Relaxed structures: P-31m SrSb2O6(10-12) on I-4 ZnGa2S4(100)

1 cell of SrSb2O6(10-12) on 1 of ZnGa2S4(100), with [1-210] along [010]; the film is strained by −0.1% and −2.5% in the plane and +1.6% along its normal. The learned potential PET-MAD placed the film on the substrate, for up to three pairs of terminations. DFT then relaxed up to 6 Å on each side of the interface, with the rest of the substrate held and the rest of the film rigid, and the same atoms of each slab alone.

The interface (14 Ga, 48 O, 28 S, 16 Sb, 8 Sr and 7 Zn atoms), relaxed in r2SCAN+rVV10:
121
Lattice="5.2788 0 0 0 10.3367 0 0 0 51.84" pbc="T T F"
S 1.373 1.212 6.711
S 3.924 3.956 6.824
Ga 2.604 2.518 7.952
Zn 0.304 0.399 8.434
Ga 4.95 4.748 8.546
S 3.95 6.545 9.464
S 1.383 8.983 9.507
S 3.9 1.396 9.571
S 1.371 3.785 9.556
Zn 2.616 5.214 10.89
Ga 0.016 7.769 10.864
Ga 2.666 10.332 10.854
S 1.312 1.339 12.128
S 4.01 3.832 12.167
S 3.907 8.981 12.2
S 1.33 6.544 12.263
Zn 0 0 13.506
Ga 2.639 2.584 13.506
Ga 0 5.168 13.506
S 1.26 3.813 14.843
S 3.942 6.524 14.766
S 1.38 8.981 14.809
S 3.976 1.356 14.886
Ga 2.639 0 16.145
Zn 2.639 5.168 16.145
Ga 0 7.753 16.145
S 1.302 1.356 17.405
S 4.019 3.813 17.448
S 1.337 6.524 17.525
S 3.899 8.981 17.482
Zn 0 0 18.785
Ga 2.639 2.584 18.785
Ga 0 5.168 18.785
S 3.947 6.542 20.041
S 1.272 3.838 20.122
S 1.367 8.941 20.069
S 3.98 1.337 20.154
Zn 2.62 5.233 21.446
Ga 0.005 7.732 21.446
Ga 2.645 10.278 21.378
S 1.37 1.39 22.564
S 4.009 3.853 22.669
S 3.898 8.963 22.781
S 1.317 6.554 22.886
Zn 5.064 0.355 23.754
Ga 2.67 2.589 24.049
Ga 0.041 5.042 24.065
S 3.873 1.281 25.348
O 4.254 5.965 25.338
S 1.429 3.88 25.398
O 0.094 8.589 26.616
Sb 4.969 6.739 26.89
O 2.834 9.95 27.508
Sr 4.743 2.976 27.631
O 0.727 5.581 27.893
O 0.214 0.688 28.161
O 3.768 7.377 28.278
Sb 4.487 9.316 28.293
O 2.592 2.067 28.944
Sb 1.886 0.183 29.115
O 0.816 8.838 29.37
O 0.309 3.485 29.861
Sr 1.948 6.69 29.916
O 3.506 9.722 29.989
O 2.975 4.464 30.382
Sb 1.963 2.772 30.691
O 1.302 0.914 30.873
O 5.24 5.939 31.29
Sb 4.6 4.07 31.472
O 3.592 2.388 31.753
Sr 4.596 0.196 32.246
O 2.945 7.367 32.175
O 0.966 3.354 32.32
O 0.319 8.345 32.761
Sb 4.593 6.653 33.029
O 3.943 4.784 33.199
O 2.611 9.796 33.639
Sb 1.96 7.928 33.806
O 0.955 6.237 34.076
O 0.308 0.891 34.516
Sr 1.957 4.05 34.592
O 3.605 7.208 34.666
O 2.959 1.862 35.106
Sb 1.954 0.17 35.376
O 1.304 8.638 35.544
O 5.251 3.313 35.984
Sb 4.599 1.445 36.152
O 3.594 10.09 36.422
O 2.948 4.745 36.862
Sr 4.596 7.904 36.938
O 0.966 0.725 37.012
O 0.319 5.716 37.453
Sb 4.593 4.024 37.721
O 3.943 2.155 37.891
O 2.611 7.167 38.331
Sb 1.96 5.298 38.498
O 0.955 3.607 38.768
O 0.308 8.599 39.208
Sr 1.957 1.421 39.284
O 3.605 4.579 39.358
O 2.976 9.58 39.789
Sb 1.965 7.888 40.051
O 1.306 6.024 40.227
O 5.253 0.706 40.768
Sb 4.605 9.179 40.858
O 3.589 7.487 41.139
Sr 4.609 5.229 41.576
O 2.945 2.095 41.657
O 1.005 8.491 41.67
O 0.333 3.077 42.282
Sb 4.59 1.39 42.549
O 3.976 9.809 42.655
O 2.655 4.569 42.934
Sb 1.982 2.684 43.337
O 0.243 6.351 43.548
O 0.968 0.958 43.59
Sr 1.947 8.947 43.828
O 3.574 1.896 44.166
Sb 1.69 5.516 44.351
O 1.339 3.704 44.969
O 2.612 6.926 45.122

The strained slab of P-31m SrSb2O6(10-12) alone (48 O, 16 Sb and 8 Sr atoms), relaxed in r2SCAN+rVV10:
72
Lattice="5.2788 0 0 0 10.3367 0 0 0 32" pbc="T T F"
O 3.946 5.071 6.64
O 5.204 8.284 6.803
Sb 4.869 6.472 7.413
O 2.98 10.065 7.612
Sr 4.617 3.035 7.923
O 0.309 0.673 8.18
O 1.035 5.638 8.215
Sb 4.572 9.291 8.443
O 3.912 7.404 8.844
O 2.582 2.157 9.11
Sb 1.964 0.243 9.221
O 0.945 8.899 9.489
O 0.278 3.485 10.092
O 3.608 9.875 10.114
Sr 1.952 6.743 10.195
O 2.969 4.481 10.623
Sb 1.952 2.792 10.902
O 1.309 0.932 10.998
O 5.241 5.944 11.532
Sb 4.591 4.079 11.709
O 3.578 2.394 11.974
O 2.96 7.408 12.413
Sr 4.599 0.213 12.476
O 0.968 3.371 12.549
O 0.322 8.362 12.99
Sb 4.596 6.67 13.259
O 3.946 4.801 13.428
O 2.614 9.813 13.868
Sb 1.962 7.944 14.036
O 0.957 6.253 14.305
O 0.311 0.908 14.745
Sr 1.96 4.066 14.822
O 3.608 7.225 14.895
O 2.961 1.879 15.336
Sb 1.956 0.187 15.605
O 1.306 8.654 15.774
O 5.253 3.33 16.214
Sb 4.601 1.461 16.382
O 3.596 10.107 16.651
O 2.95 4.762 17.091
O 0.968 0.742 17.241
Sr 4.599 7.92 17.168
O 0.322 5.732 17.682
Sb 4.596 4.04 17.951
O 3.946 2.171 18.12
O 2.614 7.183 18.56
Sb 1.962 5.315 18.728
O 0.957 3.624 18.997
O 0.311 8.616 19.437
Sr 1.96 1.437 19.514
O 3.608 4.596 19.587
O 2.978 9.597 20.019
Sb 1.968 7.905 20.28
O 1.308 6.041 20.456
O 5.255 0.723 20.998
Sb 4.608 9.195 21.088
O 3.591 7.503 21.368
Sr 4.611 5.246 21.805
O 2.947 2.112 21.887
O 1.007 8.508 21.9
O 0.336 3.094 22.511
Sb 4.593 1.407 22.779
O 3.978 9.825 22.884
O 2.658 4.586 23.163
Sb 1.984 2.7 23.567
O 0.971 0.975 23.82
O 0.245 6.368 23.777
Sr 1.949 8.964 24.057
O 3.576 1.913 24.395
Sb 1.693 5.532 24.581
O 1.342 3.721 25.198
O 2.615 6.942 25.352
